Relaxed structures from a DFT study of Mo substituting for Si at the coincidence interface of tetragonal MoSi2(110) with Ru(0001)

They can include metastable forms and reference structures, such as a clean host or a free molecule. Learned potentials proposed many of the starting structures, and made any amorphous part.

A slab (Mo43Ru76Si83), relaxed in r2SCAN with the first 40 atoms held:
202
Lattice="11.2827 3.9183 0 2.2264 11.755 0 0 0 32.8" pbc="T T F"
Ru 11.174 4.045 12.641
Ru 4.517 6.763 12.632
Ru 7.718 11.385 12.621
Ru 8.414 4.146 12.697
Ru 5.794 4.339 12.726
Ru 3.049 4.601 12.699
Ru 10.044 6.391 12.733
Ru 10.327 11.201 12.713
Ru 9.198 13.716 12.724
Ru 4.152 2.087 12.823
Ru 1.459 2.294 12.751
Ru 1.868 7.049 12.75
Ru 11.603 8.72 12.773
Ru 8.821 8.961 12.766
Ru 7.291 6.722 12.864
Ru 6.128 9.218 12.923
Ru 3.401 9.275 12.852
Ru 4.854 11.588 12.882
Ru 11.992 13.379 12.906
Si 9.343 4.796 14.847
Si 4.746 4.825 14.857
Si 2.537 6.048 14.893
Si 11.501 6.079 14.883
Si 4.74 10 14.894
Si 9.266 10.03 14.899
Si 9.257 12.56 14.854
Si 2.491 0.957 14.975
Mo 2.497 3.477 15.039
Mo 4.809 7.426 15.013
Si 2.464 8.647 14.961
Si 7.117 8.63 14.982
Mo 2.495 11.251 15.018
Mo 6.958 11.342 15.02
Mo 11.532 11.267 15.026
Si 4.84 2.19 15.078
Mo 7.038 3.479 15.077
Si 7.064 5.976 15.079
Mo 9.29 7.379 15.06
Si 11.446 14.008 15.076
Si 11.501 8.676 15.174
Ru 1.372 0.729 6.511
Ru 5.635 2.796 6.507
Ru 2.915 2.999 6.505
Ru 9.909 4.867 6.518
Ru 7.189 5.071 6.51
Ru 4.447 5.258 6.515
Ru 1.715 5.476 6.505
Ru 11.454 7.127 6.506
Ru 8.716 7.33 6.509
Ru 5.991 7.541 6.511
Ru 3.256 7.749 6.511
Ru 10.263 9.6 6.507
Ru 7.521 9.809 6.509
Ru 4.792 10.016 6.5
Ru 2.057 10.22 6.51
Ru 11.8 11.877 6.505
Ru 9.079 12.08 6.518
Ru 6.333 12.277 6.51
Ru 10.61 14.334 6.508
Ru 4.211 2.101 8.541
Ru 1.479 2.312 8.54
Ru 11.229 3.955 8.535
Ru 8.477 4.163 8.547
Ru 5.771 4.367 8.541
Ru 3.005 4.572 8.527
Ru 10.03 6.458 8.531
Ru 7.293 6.657 8.547
Ru 4.568 6.859 8.534
Ru 1.827 7.06 8.541
Ru 11.568 8.707 8.527
Ru 8.835 8.914 8.539
Ru 6.091 9.121 8.54
Ru 3.371 9.335 8.532
Ru 10.39 11.171 8.528
Ru 7.628 11.384 8.539
Ru 4.909 11.585 8.538
Ru 11.926 13.449 8.547
Ru 9.183 13.671 8.54
Ru 1.383 0.717 10.646
Ru 2.902 2.999 10.631
Ru 9.895 4.87 10.579
Ru 4.45 5.242 10.569
Ru 8.72 7.341 10.645
Ru 3.259 7.77 10.639
Ru 7.504 9.788 10.649
Ru 11.8 11.869 10.638
Ru 9.089 12.091 10.573
Ru 5.611 2.781 10.662
Ru 7.18 5.116 10.667
Ru 1.713 5.489 10.664
Ru 11.46 7.13 10.671
Ru 5.987 7.553 10.669
Ru 10.257 9.593 10.675
Ru 4.789 10.015 10.657
Ru 2.063 10.216 10.676
Ru 6.318 12.282 10.669
Ru 10.644 14.311 10.664
Si 3.64 4.119 17.244
Si 8.166 4.116 17.249
Si 3.654 6.744 17.22
Si 5.894 8.041 17.248
Mo 3.635 9.337 17.25
Si 5.879 10.653 17.226
Si 10.404 10.654 17.244
Si 3.61 11.944 17.231
Si 12.649 11.949 17.248
Si 8.12 11.955 17.226
Mo 3.637 1.513 17.257
Si 1.382 2.815 17.253
Si 5.925 2.826 17.281
Mo 1.394 5.431 17.265
Mo 5.893 5.432 17.27
Mo 10.423 5.419 17.273
Si 8.168 6.733 17.267
Si 10.381 8.025 17.301
Mo 8.137 9.358 17.256
Mo 10.392 13.243 17.262
Si 12.666 14.566 17.259
Si 4.762 2.154 19.517
Mo 2.516 3.468 19.522
Mo 7.034 3.465 19.523
Si 4.778 4.78 19.523
Si 9.301 4.776 19.516
Si 2.507 6.077 19.528
Si 7.011 6.072 19.517
Si 11.533 6.069 19.515
Mo 4.764 7.384 19.52
Mo 9.277 7.388 19.527
Si 2.515 8.694 19.508
Si 7.026 8.702 19.511
Si 11.554 8.7 19.523
Si 4.745 9.988 19.508
Si 9.261 9.995 19.521
Mo 2.496 11.298 19.519
Mo 7.008 11.305 19.516
Mo 11.531 11.299 19.523
Si 4.756 12.613 19.517
Si 9.274 12.611 19.518
Si 11.51 13.902 19.511
Mo 3.649 1.505 21.774
Si 1.395 2.818 21.79
Si 5.911 2.814 21.781
Si 3.637 4.114 21.79
Si 8.154 4.113 21.779
Mo 1.385 5.427 21.784
Mo 5.895 5.429 21.782
Mo 10.413 5.43 21.77
Si 3.647 6.739 21.796
Si 8.156 6.734 21.783
Si 5.878 8.03 21.77
Si 10.4 8.034 21.782
Mo 3.631 9.338 21.779
Mo 8.143 9.341 21.779
Si 5.889 10.652 21.775
Si 10.411 10.653 21.791
Si 8.13 11.949 21.775
Si 3.612 11.951 21.777
Si 12.65 11.953 21.787
Mo 10.395 13.258 21.771
Si 12.655 14.572 21.776
Mo 2.514 3.454 24.028
Mo 7.035 3.454 24.007
Si 7.018 6.063 24.048
Mo 9.282 7.383 24.026
Si 4.739 10.001 24.047
Mo 2.484 11.314 24.006
Mo 7.008 11.3 24.016
Mo 11.519 11.304 24.03
Si 4.764 2.148 24.059
Si 4.776 4.768 24.094
Si 9.298 4.779 24.057
Si 2.494 6.068 24.078
Si 11.522 6.066 24.071
Mo 4.754 7.378 24.065
Si 2.502 8.696 24.093
Si 7.018 8.694 24.071
Si 11.548 8.697 24.052
Si 9.252 9.985 24.067
Si 4.764 12.613 24.057
Si 9.278 12.614 24.06
Si 11.505 13.904 24.053
Mo 3.646 1.502 26.207
Mo 1.382 5.425 26.217
Mo 5.906 5.422 26.221
Mo 10.393 5.412 26.223
Mo 8.125 9.336 26.215
Mo 3.629 9.354 26.22
Mo 10.394 13.256 26.203
Si 1.42 2.83 26.307
Si 5.926 2.831 26.276
Si 8.138 4.078 26.27
Si 8.157 6.759 26.282
Si 10.356 8.014 26.309
Si 5.91 10.651 26.278
Si 10.423 10.665 26.312
Si 8.11 11.93 26.29
Si 3.583 11.964 26.268
Si 12.676 14.562 26.266
Si 3.615 4.093 26.427
Mo 3.648 6.741 26.44
Si 12.617 11.939 26.428
Si 5.875 8.03 26.459

A slab (Mo43Ru76Si83), relaxed in r2SCAN with the first 40 atoms held:
202
Lattice="11.2827 3.9183 0 2.2264 11.755 0 0 0 32.8" pbc="T T F"
Ru 11.174 4.045 12.641
Ru 4.517 6.763 12.632
Ru 7.718 11.385 12.621
Ru 8.414 4.146 12.697
Ru 5.794 4.339 12.726
Ru 3.049 4.601 12.699
Ru 10.044 6.391 12.733
Ru 10.327 11.201 12.713
Ru 9.198 13.716 12.724
Ru 4.152 2.087 12.823
Ru 1.459 2.294 12.751
Ru 1.868 7.049 12.75
Ru 11.603 8.72 12.773
Ru 8.821 8.961 12.766
Ru 7.291 6.722 12.864
Ru 6.128 9.218 12.923
Ru 3.401 9.275 12.852
Ru 4.854 11.588 12.882
Ru 11.992 13.379 12.906
Si 9.343 4.796 14.847
Si 4.746 4.825 14.857
Si 2.537 6.048 14.893
Si 11.501 6.079 14.883
Si 4.74 10 14.894
Si 9.266 10.03 14.899
Si 9.257 12.56 14.854
Si 2.491 0.957 14.975
Mo 2.497 3.477 15.039
Mo 4.809 7.426 15.013
Si 2.464 8.647 14.961
Si 7.117 8.63 14.982
Mo 2.495 11.251 15.018
Mo 6.958 11.342 15.02
Mo 11.532 11.267 15.026
Si 4.84 2.19 15.078
Mo 7.038 3.479 15.077
Si 7.064 5.976 15.079
Mo 9.29 7.379 15.06
Si 11.446 14.008 15.076
Si 11.501 8.676 15.174
Mo 4.569 6.849 4.865
Ru 4.436 5.127 6.44
Ru 6.119 7.601 6.438
Ru 3.141 7.822 6.441
Ru 1.363 0.712 6.508
Ru 5.637 2.795 6.502
Ru 2.911 2.989 6.501
Ru 9.903 4.886 6.517
Ru 7.218 5.054 6.493
Ru 1.689 5.465 6.487
Ru 11.476 7.127 6.504
Ru 8.731 7.332 6.502
Ru 10.266 9.61 6.507
Ru 7.526 9.809 6.503
Ru 4.795 10.052 6.487
Ru 2.051 10.227 6.503
Ru 11.801 11.881 6.5
Ru 9.078 12.079 6.511
Ru 6.341 12.268 6.511
Ru 10.599 14.333 6.509
Ru 4.214 2.1 8.543
Ru 1.477 2.301 8.542
Ru 11.224 3.962 8.537
Ru 8.484 4.157 8.544
Ru 2.988 4.579 8.537
Ru 10.039 6.463 8.534
Ru 4.567 6.854 8.534
Ru 11.559 8.706 8.523
Ru 8.838 8.915 8.542
Ru 3.382 9.351 8.547
Ru 10.385 11.175 8.528
Ru 7.634 11.388 8.541
Ru 4.911 11.598 8.534
Ru 11.925 13.45 8.549
Ru 9.186 13.665 8.541
Ru 5.788 4.372 8.552
Ru 7.3 6.642 8.557
Ru 1.822 7.043 8.553
Ru 6.08 9.132 8.555
Ru 2.904 2.996 10.628
Ru 9.894 4.871 10.581
Ru 4.449 5.237 10.556
Ru 8.723 7.344 10.644
Ru 3.256 7.77 10.626
Ru 7.507 9.788 10.645
Ru 11.8 11.872 10.634
Ru 9.089 12.092 10.576
Ru 1.383 0.714 10.65
Ru 5.612 2.782 10.66
Ru 7.178 5.12 10.68
Ru 1.716 5.491 10.676
Ru 11.463 7.132 10.674
Ru 5.99 7.55 10.655
Ru 10.258 9.593 10.677
Ru 4.792 10.02 10.669
Ru 2.061 10.216 10.672
Ru 6.318 12.282 10.672
Ru 10.646 14.31 10.667
Si 3.642 4.12 17.244
Si 3.655 6.744 17.224
Si 5.896 8.041 17.25
Mo 3.636 9.337 17.248
Si 5.879 10.653 17.227
Si 10.405 10.654 17.245
Si 3.611 11.945 17.232
Si 12.65 11.95 17.247
Si 8.121 11.955 17.226
Mo 3.637 1.514 17.256
Si 1.382 2.815 17.255
Si 5.925 2.826 17.282
Si 8.167 4.116 17.251
Mo 1.395 5.431 17.265
Mo 5.893 5.433 17.269
Mo 10.424 5.419 17.271
Si 8.168 6.734 17.269
Si 10.382 8.025 17.302
Mo 8.139 9.358 17.254
Mo 10.393 13.243 17.261
Si 12.667 14.566 17.259
Si 4.763 2.154 19.518
Mo 2.516 3.469 19.52
Mo 7.037 3.464 19.521
Si 4.78 4.78 19.527
Si 9.301 4.777 19.518
Si 2.508 6.077 19.528
Si 7.012 6.073 19.521
Si 11.534 6.069 19.515
Mo 4.766 7.386 19.518
Mo 9.28 7.386 19.528
Si 2.516 8.695 19.511
Si 7.026 8.7 19.515
Si 11.555 8.7 19.525
Si 4.746 9.988 19.509
Si 9.263 9.995 19.519
Mo 2.495 11.301 19.517
Mo 7.009 11.305 19.514
Mo 11.532 11.299 19.519
Si 4.756 12.613 19.518
Si 9.275 12.612 19.518
Si 11.512 13.903 19.511
Mo 3.65 1.504 21.773
Si 1.397 2.816 21.783
Si 5.91 2.82 21.782
Si 3.639 4.117 21.793
Si 8.155 4.117 21.784
Mo 1.39 5.429 21.787
Mo 5.902 5.416 21.776
Mo 10.417 5.427 21.776
Si 3.649 6.739 21.781
Si 8.161 6.736 21.788
Si 5.881 8.031 21.802
Si 10.406 8.036 21.79
Mo 8.153 9.344 21.769
Mo 3.623 9.351 21.771
Si 5.89 10.65 21.774
Si 10.413 10.656 21.778
Si 3.612 11.949 21.78
Si 8.132 11.949 21.775
Si 12.656 11.954 21.788
Mo 10.394 13.265 21.769
Si 12.658 14.57 21.779
Mo 2.518 3.443 24.022
Mo 7.024 3.472 24.019
Mo 4.799 7.403 23.979
Mo 9.298 7.388 24.027
Mo 2.488 11.301 24.022
Mo 7.015 11.297 24.013
Mo 11.518 11.318 24.016
Si 9.277 12.622 24.049
Si 4.761 2.146 24.058
Si 4.762 4.808 24.094
Si 9.299 4.787 24.066
Si 2.519 6.084 24.094
Si 7.002 6.073 24.071
Si 11.533 6.068 24.071
Si 2.53 8.669 24.093
Si 7.043 8.697 24.06
Si 11.577 8.711 24.074
Si 4.736 9.975 24.066
Si 9.274 9.992 24.054
Si 4.759 12.602 24.054
Si 11.504 13.914 24.056
Mo 3.642 1.454 26.209
Mo 5.85 5.428 26.239
Mo 10.413 5.43 26.224
Mo 1.429 5.454 26.227
Mo 3.606 9.305 26.24
Mo 8.181 9.339 26.206
Mo 10.362 13.302 26.205
Si 1.43 2.818 26.293
Si 5.89 2.819 26.274
Si 3.621 4.043 26.328
Si 8.07 4.15 26.278
Si 8.172 6.759 26.279
Si 5.876 8.021 26.263
Si 10.45 8.062 26.275
Si 5.928 10.617 26.276
Si 10.442 10.697 26.294
Si 3.597 11.864 26.281
Si 8.117 11.932 26.27
Si 12.589 11.981 26.319
Si 12.646 14.582 26.279

A slab (Mo42Ru76Si84), relaxed in r2SCAN with the first 40 atoms held:
202
Lattice="11.2827 3.9183 0 2.2264 11.755 0 0 0 32.8" pbc="T T F"
Ru 11.174 4.045 12.641
Ru 4.517 6.763 12.632
Ru 7.718 11.385 12.621
Ru 8.414 4.146 12.697
Ru 5.794 4.339 12.726
Ru 3.049 4.601 12.699
Ru 10.044 6.391 12.733
Ru 10.327 11.201 12.713
Ru 9.198 13.716 12.724
Ru 4.152 2.087 12.823
Ru 1.459 2.294 12.751
Ru 1.868 7.049 12.75
Ru 11.603 8.72 12.773
Ru 8.821 8.961 12.766
Ru 7.291 6.722 12.864
Ru 6.128 9.218 12.923
Ru 3.401 9.275 12.852
Ru 4.854 11.588 12.882
Ru 11.992 13.379 12.906
Si 9.343 4.796 14.847
Si 4.746 4.825 14.857
Si 2.537 6.048 14.893
Si 11.501 6.079 14.883
Si 4.74 10 14.894
Si 9.266 10.03 14.899
Si 9.257 12.56 14.854
Si 2.491 0.957 14.975
Mo 2.497 3.477 15.039
Mo 4.809 7.426 15.013
Si 2.464 8.647 14.961
Si 7.117 8.63 14.982
Mo 2.495 11.251 15.018
Mo 6.958 11.342 15.02
Mo 11.532 11.267 15.026
Si 4.84 2.19 15.078
Mo 7.038 3.479 15.077
Si 7.064 5.976 15.079
Mo 9.29 7.379 15.06
Si 11.446 14.008 15.076
Si 11.501 8.676 15.174
Ru 1.372 0.729 6.511
Ru 5.635 2.796 6.507
Ru 2.914 2.999 6.505
Ru 9.909 4.867 6.518
Ru 7.189 5.071 6.51
Ru 4.447 5.258 6.515
Ru 1.715 5.476 6.504
Ru 11.455 7.127 6.506
Ru 8.716 7.33 6.509
Ru 5.991 7.541 6.51
Ru 3.256 7.749 6.511
Ru 10.263 9.6 6.506
Ru 7.521 9.809 6.509
Ru 4.792 10.016 6.499
Ru 2.057 10.22 6.51
Ru 11.8 11.878 6.505
Ru 9.079 12.08 6.518
Ru 6.333 12.277 6.51
Ru 10.61 14.334 6.508
Ru 4.211 2.1 8.541
Ru 1.479 2.312 8.54
Ru 11.229 3.955 8.535
Ru 8.477 4.163 8.547
Ru 5.771 4.367 8.541
Ru 3.005 4.572 8.527
Ru 10.03 6.457 8.531
Ru 7.293 6.657 8.547
Ru 4.568 6.859 8.533
Ru 1.827 7.06 8.54
Ru 11.568 8.707 8.527
Ru 8.835 8.914 8.539
Ru 6.091 9.121 8.539
Ru 3.371 9.335 8.532
Ru 10.39 11.171 8.527
Ru 7.628 11.384 8.539
Ru 4.909 11.585 8.537
Ru 11.926 13.449 8.546
Ru 9.183 13.671 8.54
Ru 1.382 0.717 10.646
Ru 2.902 2.999 10.631
Ru 9.895 4.87 10.579
Ru 4.45 5.242 10.569
Ru 8.72 7.341 10.645
Ru 3.259 7.77 10.639
Ru 7.504 9.788 10.649
Ru 11.8 11.869 10.638
Ru 9.089 12.091 10.573
Ru 5.611 2.781 10.662
Ru 7.18 5.116 10.666
Ru 1.713 5.49 10.664
Ru 11.46 7.13 10.671
Ru 5.987 7.553 10.669
Ru 10.257 9.593 10.674
Ru 4.79 10.014 10.657
Ru 2.063 10.216 10.676
Ru 6.318 12.281 10.669
Ru 10.644 14.311 10.664
Si 3.641 4.119 17.243
Si 8.167 4.116 17.249
Si 3.655 6.745 17.22
Si 5.894 8.041 17.247
Si 5.879 10.653 17.226
Si 10.404 10.655 17.243
Si 3.61 11.945 17.231
Si 12.649 11.95 17.246
Si 8.12 11.956 17.226
Mo 3.637 1.513 17.258
Si 1.382 2.814 17.253
Si 5.926 2.826 17.281
Mo 1.394 5.431 17.266
Mo 5.893 5.433 17.271
Mo 10.423 5.418 17.274
Si 8.168 6.734 17.267
Si 10.381 8.025 17.3
Mo 3.636 9.337 17.252
Mo 8.138 9.358 17.257
Mo 10.393 13.243 17.263
Si 12.667 14.566 17.259
Si 4.763 2.154 19.518
Mo 2.516 3.468 19.522
Mo 7.035 3.465 19.525
Si 4.78 4.78 19.522
Si 9.301 4.776 19.517
Si 2.505 6.076 19.526
Si 7.013 6.072 19.516
Si 11.533 6.068 19.514
Mo 4.765 7.385 19.522
Mo 9.278 7.387 19.529
Si 2.515 8.695 19.508
Si 7.027 8.702 19.512
Si 11.552 8.699 19.522
Si 4.747 9.99 19.507
Si 9.261 9.995 19.518
Mo 2.495 11.299 19.521
Mo 7.009 11.306 19.518
Mo 11.53 11.3 19.523
Si 4.756 12.613 19.518
Si 9.274 12.612 19.519
Si 11.51 13.903 19.511
Mo 3.649 1.507 21.779
Si 1.395 2.817 21.781
Si 5.913 2.816 21.782
Si 3.635 4.114 21.783
Si 8.154 4.115 21.784
Mo 1.382 5.426 21.781
Mo 5.899 5.424 21.781
Mo 10.415 5.426 21.779
Si 3.645 6.737 21.782
Si 8.159 6.735 21.786
Si 5.883 8.034 21.779
Si 10.401 8.034 21.785
Mo 3.629 9.344 21.777
Mo 8.145 9.344 21.779
Si 5.89 10.654 21.778
Si 10.409 10.654 21.781
Si 3.614 11.95 21.782
Si 8.129 11.951 21.779
Si 12.65 11.952 21.779
Mo 10.394 13.261 21.779
Si 12.657 14.571 21.779
Mo 2.515 3.466 24.026
Mo 7.033 3.466 24.026
Mo 4.764 7.384 24.026
Mo 9.281 7.384 24.026
Mo 2.493 11.303 24.025
Mo 7.011 11.302 24.024
Mo 11.529 11.303 24.025
Si 4.76 2.15 24.064
Si 4.787 4.782 24.065
Si 9.304 4.781 24.065
Si 2.492 6.069 24.065
Si 7.009 6.069 24.066
Si 11.526 6.069 24.065
Si 2.518 8.7 24.063
Si 7.034 8.7 24.064
Si 11.553 8.7 24.066
Si 4.74 9.987 24.063
Si 9.256 9.987 24.064
Si 4.765 12.618 24.064
Si 9.283 12.618 24.063
Si 11.505 13.905 24.064
Mo 3.65 1.506 26.219
Mo 1.381 5.426 26.22
Mo 5.898 5.425 26.22
Mo 10.415 5.425 26.22
Mo 3.628 9.344 26.218
Mo 8.146 9.344 26.219
Mo 10.394 13.261 26.219
Si 1.416 2.829 26.299
Si 5.933 2.828 26.299
Si 3.614 4.103 26.299
Si 8.132 4.103 26.299
Si 3.664 6.748 26.299
Si 8.181 6.747 26.299
Si 5.862 8.021 26.299
Si 10.38 8.022 26.299
Si 5.911 10.665 26.297
Si 10.429 10.665 26.298
Si 3.593 11.94 26.298
Si 8.11 11.94 26.297
Si 12.627 11.94 26.297
Si 12.677 14.584 26.297
